Relaxed structures from a DFT study of Zr in place of Hf at the 180° domain wall on (010) in polar orthorhombic (Pca21) HfO2

They can include metastable forms and reference structures, such as a clean host or a free molecule. Learned potentials proposed many of the starting structures, and made any amorphous part.

The defect with the wall at one place (Hf55O112Zr), relaxed in r2SCAN+rVV10:
168
Lattice="5.0433 5.2312 0 -5.0433 5.2312 0 -0.0003 0.0004 35.0607" pbc="T T T"
O 1.182 1.247 0.225
O 1.182 6.478 0.226
O -1.34 6.597 0.226
O 3.703 6.597 0.226
Hf -0.041 2.794 1.151
Hf -2.563 5.05 1.151
Hf 2.48 5.05 1.151
Hf -0.041 8.025 1.151
O 1.831 3.281 2.109
O -0.691 4.564 2.109
O 4.353 4.564 2.109
O 1.831 8.512 2.109
O -0.68 1.946 2.88
O -3.202 5.898 2.88
O 1.842 5.898 2.88
O -0.68 7.177 2.88
Hf -0.02 0.173 3.837
Hf -0.02 5.405 3.837
Hf -2.542 7.671 3.837
Hf 2.501 7.671 3.837
O -1.283 3.848 4.792
O -3.805 3.997 4.792
O 1.238 3.996 4.792
O -1.283 9.079 4.792
O 1.238 1.383 5.21
O -1.284 6.461 5.21
O 3.759 6.461 5.21
O 1.238 6.614 5.21
Hf -0.024 2.786 6.164
Hf -2.545 5.058 6.165
Hf 2.498 5.058 6.165
Hf -0.024 8.017 6.164
O 1.815 3.299 7.142
O -0.707 4.545 7.143
O 4.337 4.545 7.142
O 1.815 8.531 7.142
O -0.705 1.93 7.873
O -3.227 5.915 7.873
O 1.816 5.915 7.873
O -0.705 7.161 7.873
Hf -0.022 0.17 8.849
Hf -0.022 5.401 8.85
Hf -2.543 7.675 8.85
Hf 2.5 7.675 8.85
O -1.282 3.841 9.811
O -3.803 4.003 9.811
O 1.24 4.003 9.811
O -1.282 9.073 9.811
O 1.24 1.388 10.22
O -1.282 6.457 10.22
O 3.762 6.457 10.22
O 1.24 6.619 10.22
Hf -0.022 2.785 11.181
Hf -2.544 5.06 11.181
Hf 2.5 5.059 11.181
Hf -0.022 8.017 11.18
O 1.813 3.301 12.16
O -0.709 4.544 12.16
O 4.335 4.545 12.16
O 1.813 8.532 12.16
O -0.708 1.929 12.887
O -3.23 5.916 12.887
O 1.813 5.916 12.887
O -0.709 7.16 12.886
Hf -0.023 0.17 13.867
Hf -0.023 5.402 13.864
Hf -2.544 7.675 13.866
Hf 2.5 7.676 13.866
O -1.283 3.842 14.828
O -3.804 4.002 14.828
O 1.238 4.003 14.826
O -1.283 9.073 14.825
O 1.24 1.387 15.237
O -1.282 6.458 15.236
O 3.761 6.458 15.236
O 1.239 6.619 15.236
Hf -0.021 2.788 16.197
Hf -2.542 5.059 16.198
Hf 2.495 5.06 16.195
Hf -0.022 8.015 16.196
O 1.815 3.302 17.177
O 4.332 4.548 17.165
O -0.702 4.551 17.173
O 1.81 8.537 17.181
O -0.711 1.94 17.904
O -3.213 5.922 17.906
O 1.82 5.917 17.907
O -0.7 7.167 17.91
Zr -0.026 0.166 18.882
Hf -0.021 5.403 18.886
Hf -2.543 7.674 18.887
Hf 2.499 7.677 18.889
O -1.279 3.848 19.841
O 1.241 4.001 19.843
O -3.797 3.994 19.852
O -1.285 9.069 19.854
O 1.247 1.386 20.266
O -1.278 6.462 20.26
O 3.759 6.471 20.267
O 1.241 6.611 20.261
Hf -0.017 2.79 21.217
Hf -2.536 5.057 21.218
Hf 2.504 5.056 21.219
Hf -0.015 8.018 21.22
O 1.843 3.286 22.178
O -0.676 4.563 22.174
O 4.367 4.563 22.175
O 1.846 8.514 22.177
O -0.686 1.949 22.947
O -3.208 5.897 22.947
O 1.833 5.897 22.946
O -0.688 7.18 22.948
Hf -0.038 0.179 23.904
Hf -0.038 5.41 23.905
Hf -2.56 7.667 23.905
Hf 2.484 7.666 23.905
O 1.183 3.863 24.831
O -1.338 3.983 24.83
O 3.705 3.983 24.83
O 1.183 9.094 24.831
O 1.213 1.368 25.285
O -1.308 6.478 25.285
O 3.735 6.478 25.285
O 1.213 6.599 25.284
Hf -0.087 2.796 26.21
Hf -2.609 5.051 26.21
Hf 2.434 5.05 26.21
Hf -0.087 8.027 26.21
O -1.962 3.28 27.166
O 3.081 3.28 27.166
O 0.56 4.566 27.167
O 0.559 9.797 27.166
O 0.551 1.948 27.941
O -1.972 5.898 27.941
O 3.072 5.898 27.941
O 0.551 7.179 27.941
Hf -0.107 0.175 28.897
Hf -0.106 5.407 28.897
Hf -2.628 7.67 28.897
Hf 2.415 7.671 28.897
O 1.157 3.854 29.844
O -1.365 3.992 29.844
O 3.679 3.992 29.844
O 1.157 9.085 29.844
O 1.157 1.238 30.273
O 1.157 6.469 30.273
O -1.365 6.608 30.273
O 3.678 6.608 30.273
Hf -0.107 2.791 31.22
Hf -2.628 5.055 31.219
Hf 2.415 5.055 31.219
Hf -0.107 8.022 31.22
O -1.972 3.282 32.176
O 3.072 3.282 32.176
O 0.55 4.563 32.176
O 0.55 9.795 32.176
O 0.559 1.95 32.95
O -1.963 5.895 32.95
O 3.08 5.895 32.95
O 0.558 7.181 32.95
Hf -0.089 0.179 33.906
Hf -0.089 5.411 33.906
Hf -2.61 7.666 33.906
Hf 2.433 7.666 33.906
O -1.311 3.863 34.832
O -3.833 3.982 34.832
O 1.21 3.982 34.832
O -1.311 9.094 34.832
